Relaxed crystal structures

NaZr2TaN4 (R-3m), relaxed in r2SCAN:
{"group": "R-3m", "cell": {"a": 3.223, "c": 32.637}, "sites": [["Na", "3a", 0, 0, 0], ["Ta", "3b", 0, 0, 0.5], ["Zr", "6c", 0, 0, 0.2486], ["N", "6c", 0, 0, 0.387], ["N", "6c", 0, 0, 0.1295]]}

KZr4N5 (R-3m), relaxed in r2SCAN:
{"group": "R-3m", "cell": {"a": 3.277, "c": 43.06}, "sites": [["K", "3a", 0, 0, 0], ["Zr", "6c", 0, 0, 0.4057], ["Zr", "6c", 0, 0, 0.1961], ["N", "6c", 0, 0, 0.2837], ["N", "6c", 0, 0, 0.1056], ["N", "3b", 0, 0, 0.5]]}

KZr4N5 (R-3m), relaxed in PBEsol:
{"group": "R-3m", "cell": {"a": 3.254, "c": 42.689}, "sites": [["K", "3a", 0, 0, 0], ["Zr", "6c", 0, 0, 0.4057], ["Zr", "6c", 0, 0, 0.1963], ["N", "6c", 0, 0, 0.2841], ["N", "6c", 0, 0, 0.1056], ["N", "3b", 0, 0, 0.5]]}

RbHf2Zr3N6 (P-3m1), relaxed in r2SCAN:
{"group": "P-3m1", "cell": {"a": 3.255, "c": 17.311}, "sites": [["Rb", "1a", 0, 0, 0], ["N", "2d", "1/3", "2/3", 0.1328], ["Hf", "2d", "2/3", "1/3", 0.1888], ["N", "2c", 0, 0, 0.2709], ["Zr", "2d", "1/3", "2/3", 0.349], ["N", "2d", "2/3", "1/3", 0.423], ["Zr", "1b", 0, 0, 0.5]]}

CsHf2Zr3N6 (P-3m1), relaxed in r2SCAN:
{"group": "P-3m1", "cell": {"a": 3.275, "c": 17.621}, "sites": [["Cs", "1a", 0, 0, 0], ["N", "2d", "1/3", "2/3", 0.1412], ["Hf", "2d", "2/3", "1/3", 0.1952], ["N", "2c", 0, 0, 0.2761], ["Zr", "2d", "1/3", "2/3", 0.3524], ["N", "2d", "2/3", "1/3", 0.4245], ["Zr", "1b", 0, 0, 0.5]]}

RbHf2Zr3N6 (P-6m2), relaxed in r2SCAN:
{"group": "P-6m2", "cell": {"a": 3.244, "c": 17.411}, "sites": [["Rb", "1a", 0, 0, 0], ["N", "2h", "1/3", "2/3", 0.1317], ["Hf", "2i", "2/3", "1/3", 0.1877], ["N", "2g", 0, 0, 0.2696], ["Zr", "2h", "1/3", "2/3", 0.347], ["N", "2i", "2/3", "1/3", 0.4198], ["Zr", "1b", 0, 0, 0.5]]}

RbHf2Zr2TiN6 (P-3m1), relaxed in r2SCAN:
{"group": "P-3m1", "cell": {"a": 3.226, "c": 17.03}, "sites": [["Rb", "1a", 0, 0, 0], ["N", "2d", "1/3", "2/3", 0.1348], ["Hf", "2d", "2/3", "1/3", 0.1924], ["N", "2c", 0, 0, 0.2762], ["Zr", "2d", "1/3", "2/3", 0.3564], ["N", "2d", "2/3", "1/3", 0.4307], ["Ti", "1b", 0, 0, 0.5]]}

CsRbHf4Zr4N10 (P2/m), relaxed in r2SCAN:
{"group": "P2/m", "cell": {"a": 5.661, "b": 3.271, "c": 14.959, "beta": 97.28}, "sites": [["Cs", "1a", 0, 0, 0], ["Rb", "1e", 0.5, 0.5, 0], ["N", "2m", 0.7189, 0, 0.1619], ["N", "2n", 0.2203, 0.5, 0.1629], ["Hf", "2m", 0.408, 0, 0.2266], ["Hf", "2n", 0.9073, 0.5, 0.2269], ["N", "2m", 0.1062, 0, 0.322], ["N", "2n", 0.607, 0.5, 0.3221], ["Zr", "2m", 0.8046, 0, 0.4144], ["Zr", "2n", 0.3044, 0.5, 0.4144], ["N", "1g", 0.5, 0, 0.5], ["N", "1f", 0, 0.5, 0.5]]}

RbHf2ZrNbN5 (R3m), relaxed in r2SCAN:
{"group": "R3m", "cell": {"a": 3.244, "c": 43.402}, "sites": [["Rb", "3a", 0, 0, 0], ["N", "3a", 0, 0, 0.7201], ["Hf", "3a", 0, 0, 0.409], ["N", "3a", 0, 0, 0.1084], ["Zr", "3a", 0, 0, 0.8072], ["N", "3a", 0, 0, 0.5017], ["Nb", "3a", 0, 0, 0.1957], ["N", "3a", 0, 0, 0.8929], ["Hf", "3a", 0, 0, 0.5915], ["N", "3a", 0, 0, 0.2808]]}

RbHfZr2TaN5 (R3m), relaxed in r2SCAN:
{"group": "R3m", "cell": {"a": 3.225, "c": 43.673}, "sites": [["Rb", "3a", 0, 0, 0], ["N", "3a", 0, 0, 0.7197], ["Hf", "3a", 0, 0, 0.4087], ["N", "3a", 0, 0, 0.1081], ["Zr", "3a", 0, 0, 0.8059], ["N", "3a", 0, 0, 0.5019], ["Zr", "3a", 0, 0, 0.1995], ["N", "3a", 0, 0, 0.8976], ["Ta", "3a", 0, 0, 0.592], ["N", "3a", 0, 0, 0.2822]]}

RbHfZr2TaN5 (P3m1), relaxed in r2SCAN:
{"group": "P3m1", "cell": {"a": 3.2, "c": 14.748}, "sites": [["Rb", "1a", 0, 0, 0], ["N", "1b", "1/3", "2/3", 0.1599], ["Hf", "1c", "2/3", "1/3", 0.2257], ["N", "1a", 0, 0, 0.3238], ["Zr", "1b", "1/3", "2/3", 0.4157], ["N", "1c", "2/3", "1/3", 0.5068], ["Zr", "1a", 0, 0, 0.5978], ["N", "1b", "1/3", "2/3", 0.6826], ["Ta", "1c", "2/3", "1/3", 0.778], ["N", "1b", "1/3", "2/3", 0.8522]]}

CsYHf2Zr2N6 (P-3m1), relaxed in PBEsol:
{"group": "P-3m1", "cell": {"a": 3.274, "c": 17.683}, "sites": [["Cs", "1a", 0, 0, 0], ["N", "2d", "1/3", "2/3", 0.1379], ["Hf", "2d", "2/3", "1/3", 0.1918], ["N", "2c", 0, 0, 0.2716], ["Zr", "2d", "1/3", "2/3", 0.3465], ["N", "2d", "2/3", "1/3", 0.4157], ["Y", "1b", 0, 0, 0.5]]}

RbHf2Zr2N5 (R-3m), relaxed in r2SCAN:
{"group": "R-3m", "cell": {"a": 3.261, "c": 43.933}, "sites": [["Rb", "3a", 0, 0, 0], ["Hf", "6c", 0, 0, 0.4077], ["Zr", "6c", 0, 0, 0.1955], ["N", "6c", 0, 0, 0.2809], ["N", "6c", 0, 0, 0.1064], ["N", "3b", 0, 0, 0.5]]}

RbHf2Zr2N5 (P63/mmc), relaxed in r2SCAN:
{"group": "P6_3/mmc", "cell": {"a": 3.261, "c": 29.277}, "sites": [["Rb", "2d", "2/3", "1/3", 0.25], ["N", "2a", 0, 0, 0], ["Zr", "4f", "1/3", "2/3", 0.0433], ["N", "4f", "2/3", "1/3", 0.0904], ["Hf", "4e", 0, 0, 0.1385], ["N", "4f", "1/3", "2/3", 0.1715]]}

RbHf2Zr2N5 (R3m), relaxed in r2SCAN:
{"group": "R3m", "cell": {"a": 3.251, "c": 44.148}, "sites": [["Rb", "3a", 0, 0, 0], ["N", "3a", 0, 0, 0.3865], ["Hf", "3a", 0, 0, 0.7413], ["N", "3a", 0, 0, 0.1071], ["Zr", "3a", 0, 0, 0.4717], ["N", "3a", 0, 0, 0.8317], ["Zr", "3a", 0, 0, 0.1966], ["N", "3a", 0, 0, 0.8952], ["Hf", "3a", 0, 0, 0.5933], ["N", "3a", 0, 0, 0.2824]]}
